Relaxed structures: Pnnm NiSb2(010) on I4/mcm CuAl2(101)

6 cells of NiSb2(010) on 5 of CuAl2(101), with [001] along [10-1]; the film is strained by −0.3% and −3.5% in the plane and +1.8% along its normal. The learned potential PET-MAD placed the film on the substrate, for up to three pairs of terminations. DFT then relaxed up to 6 Å on each side of the interface, with the rest of the substrate held and the rest of the film rigid, and the same atoms of each slab alone.

The interface (70 Al, 35 Cu, 24 Ni and 48 Sb atoms), relaxed in r2SCAN+rVV10:
177
Lattice="6.0455 4.721 0 -12.2395 9.442 0 0 0 38.4" pbc="T T F"
Al -2.728 3.752 6.804
Al 2.138 3.752 6.804
Al -6.415 8.473 6.804
Al -1.549 8.473 6.804
Al -5.235 13.194 6.804
Cu -6.78 6.087 6.999
Cu -1.914 6.087 6.999
Cu 2.953 6.087 6.999
Cu -10.466 10.808 6.999
Cu -5.6 10.808 6.999
Al -0.638 1.976 7.376
Al -4.325 6.697 7.376
Al 0.541 6.697 7.376
Al -8.011 11.418 7.376
Al -3.145 11.418 7.376
Al -5.58 4.458 8.564
Al -0.714 4.458 8.564
Al 4.152 4.458 8.564
Al -9.266 9.18 8.564
Al -4.4 9.18 8.564
Cu -3.172 5.085 8.92
Cu 1.694 5.085 8.92
Cu -11.725 9.806 8.92
Cu -6.858 9.806 8.92
Cu -1.992 9.806 8.92
Al -3.165 2.562 9.278
Al 1.701 2.562 9.278
Al -6.852 7.283 9.278
Al -1.986 7.283 9.278
Al -5.672 12.004 9.278
Al -0.789 1.953 10.431
Al -4.475 6.674 10.431
Al 0.391 6.674 10.431
Al -8.162 11.395 10.431
Al -3.296 11.395 10.431
Cu -4.398 4.157 10.794
Cu 0.468 4.157 10.794
Cu -8.085 8.878 10.794
Cu -3.219 8.878 10.794
Cu -6.905 13.599 10.794
Al -1.961 4.833 11.118
Al 2.905 4.833 11.118
Al -10.514 9.554 11.118
Al -5.648 9.554 11.118
Al -0.782 9.554 11.118
Al -3.171 2.533 12.304
Al 1.695 2.533 12.304
Al -6.858 7.254 12.304
Al -1.992 7.254 12.304
Al -5.679 11.975 12.304
Cu -0.738 3.224 12.644
Cu 4.128 3.224 12.644
Cu -9.291 7.944 12.644
Cu -4.425 7.944 12.644
Cu 0.441 7.944 12.644
Al -0.658 0.696 12.984
Al -4.345 5.417 12.984
Al 0.521 5.417 12.984
Al -8.031 10.138 12.984
Al -3.165 10.138 12.984
Al -0.824 9.55 14.127
Al -1.994 4.813 14.203
Al 2.878 4.833 14.165
Al -10.54 9.544 14.152
Al -5.695 9.545 14.155
Cu -1.911 2.304 14.504
Cu 2.939 2.294 14.507
Cu -5.621 6.985 14.478
Cu -0.76 7.017 14.503
Cu -4.43 11.734 14.498
Al 0.529 2.914 14.802
Al -3.182 7.646 14.826
Al 1.71 7.734 14.83
Al -6.863 12.427 14.837
Al -8.029 7.687 14.857
Al 0.495 5.372 15.84
Al -3.205 10.09 15.939
Al -0.665 0.68 16.031
Al -8.022 10.117 15.988
Al -4.315 5.409 16.085
Cu -6.737 6.068 16.397
Cu 3.004 6.121 16.384
Cu -10.48 10.799 16.393
Cu -5.607 10.81 16.404
Cu -1.889 6.021 16.459
Al -5.618 8.289 16.629
Al -0.748 8.285 16.63
Al 2.924 3.58 16.686
Al -10.367 8.24 16.652
Al -1.498 3.481 16.844
Al -3.263 7.739 17.658
Al 1.686 7.668 17.679
Al -6.951 12.403 17.721
Cu 1.507 5.158 17.968
Al -8.025 7.636 17.98
Cu -2.11 9.899 18.076
Cu -6.785 9.749 18.239
Cu -11.731 9.759 18.176
Cu -3.023 4.949 18.34
Al -9.241 10.137 18.421
Al 0.875 2.802 18.543
Al -5.572 5.177 18.544
Al 4.106 5.377 18.617
Al -4.375 10.656 18.676
Al -0.896 6.443 18.812
Sb -1.555 3.262 19.969
Sb -4.346 7.098 20.107
Sb -10.664 8.645 20.203
Sb -7.557 11.259 20.251
Sb 1.523 5.492 20.357
Sb -1.509 9.395 20.385
Ni -8.258 8.89 21.004
Ni 0.766 3.277 21.12
Ni -5.165 4.908 21.121
Ni 3.878 5.733 21.083
Ni -2.048 7.127 21.134
Ni -5.187 11.117 21.057
Sb -5.879 8.845 21.867
Sb 0.193 1.006 21.967
Sb 3.162 3.452 21.995
Sb -2.82 4.93 22.011
Sb -2.839 11.32 21.988
Sb 0.247 7.379 22.052
Sb -8.955 9.707 23.318
Sb 0.184 4.168 23.408
Sb -5.86 5.777 23.38
Sb 3.26 6.552 23.396
Sb -2.84 8.105 23.375
Sb -5.924 12.022 23.356
Ni -5.216 8.05 24.24
Ni -8.302 11.975 24.249
Ni -2.165 4.106 24.306
Ni 0.884 6.449 24.291
Ni -11.319 9.589 24.254
Ni -2.189 10.405 24.267
Sb 1.571 2.424 25.176
Sb -4.526 4.022 25.194
Sb 4.608 4.795 25.185
Sb -1.493 6.387 25.188
Sb -7.586 7.984 25.153
Sb -4.562 10.313 25.174
Sb -1.453 3.217 26.54
Sb 1.57 5.578 26.54
Sb -4.525 7.152 26.54
Sb -10.62 8.725 26.54
Sb -1.502 9.512 26.54
Sb -7.597 11.086 26.54
Ni 0.917 3.299 27.447
Ni -5.178 4.872 27.447
Ni 3.94 5.659 27.447
Ni -2.155 7.233 27.447
Ni -8.25 8.806 27.447
Ni -5.228 11.167 27.447
Sb 0.26 1.026 28.326
Sb 3.283 3.386 28.326
Sb -2.812 4.96 28.326
Sb 0.211 7.321 28.326
Sb -5.884 8.894 28.326
Sb -2.861 11.255 28.326
Sb 0.335 4.042 29.913
Sb -5.76 5.616 29.913
Sb 3.357 6.403 29.913
Sb -2.738 7.976 29.913
Sb -8.833 9.55 29.913
Sb -5.81 11.911 29.913
Ni -2.119 4.066 30.482
Ni 0.904 6.427 30.482
Ni -5.191 8 30.482
Ni -11.286 9.574 30.482
Ni -2.169 10.361 30.482
Ni -8.264 11.934 30.482
Sb 1.76 2.216 31.641
Sb -4.335 3.789 31.641
Sb 4.783 4.576 31.641
Sb -1.312 6.15 31.641
Sb -7.407 7.723 31.641
Sb -4.384 10.084 31.641

The strained slab of Pnnm NiSb2(010) alone (24 Ni and 48 Sb atoms), relaxed in r2SCAN+rVV10:
72
Lattice="6.0455 4.721 0 -12.2395 9.442 0 0 0 25.6" pbc="T T F"
Sb -1.339 2.983 6.98
Sb 1.683 5.344 6.98
Sb -4.411 6.918 6.98
Sb -10.506 8.491 6.98
Sb -1.389 9.278 6.98
Sb -7.484 10.852 6.98
Ni 0.881 3.258 8.127
Ni -5.214 4.832 8.127
Ni 3.904 5.619 8.127
Ni -2.191 7.192 8.127
Ni -8.286 8.766 8.127
Ni -5.264 11.126 8.127
Sb 0.305 0.887 8.718
Sb 3.328 3.248 8.718
Sb -2.767 4.822 8.718
Sb 0.255 7.182 8.718
Sb -5.84 8.756 8.718
Sb -2.817 11.116 8.718
Sb 0.16 4.189 10.277
Sb -5.935 5.763 10.277
Sb 3.182 6.55 10.277
Sb -2.913 8.124 10.277
Sb -9.008 9.697 10.277
Sb -5.985 12.058 10.277
Ni -2.198 4.089 11.221
Ni 0.825 6.45 11.221
Ni -5.27 8.024 11.221
Ni -11.365 9.597 11.221
Ni -2.247 10.384 11.221
Ni -8.342 11.958 11.221
Sb 1.518 2.447 12.112
Sb -4.577 4.021 12.112
Sb 4.54 4.807 12.112
Sb -1.555 6.381 12.112
Sb -7.65 7.955 12.112
Sb -4.627 10.315 12.112
Sb -1.521 3.224 13.483
Sb 1.502 5.584 13.483
Sb -4.593 7.158 13.483
Sb -10.688 8.732 13.483
Sb -1.57 9.519 13.483
Sb -7.665 11.092 13.483
Ni 0.849 3.305 14.39
Ni -5.246 4.879 14.39
Ni 3.872 5.666 14.39
Ni -2.223 7.239 14.39
Ni -8.318 8.813 14.39
Ni -5.295 11.174 14.39
Sb 0.193 1.032 15.269
Sb 3.215 3.393 15.269
Sb -2.88 4.966 15.269
Sb 0.143 7.327 15.269
Sb -5.952 8.901 15.269
Sb -2.929 11.261 15.269
Sb 0.267 4.049 16.856
Sb -5.828 5.622 16.856
Sb 3.289 6.409 16.856
Sb -2.805 7.983 16.856
Sb -8.9 9.556 16.856
Sb -5.878 11.917 16.856
Ni -2.187 4.073 17.425
Ni 0.836 6.433 17.425
Ni -5.259 8.007 17.425
Ni -11.354 9.581 17.425
Ni -2.236 10.367 17.425
Ni -8.331 11.941 17.425
Sb 1.692 2.222 18.584
Sb -4.403 3.796 18.584
Sb 4.715 4.582 18.584
Sb -1.38 6.156 18.584
Sb -7.475 7.73 18.584
Sb -4.452 10.09 18.584
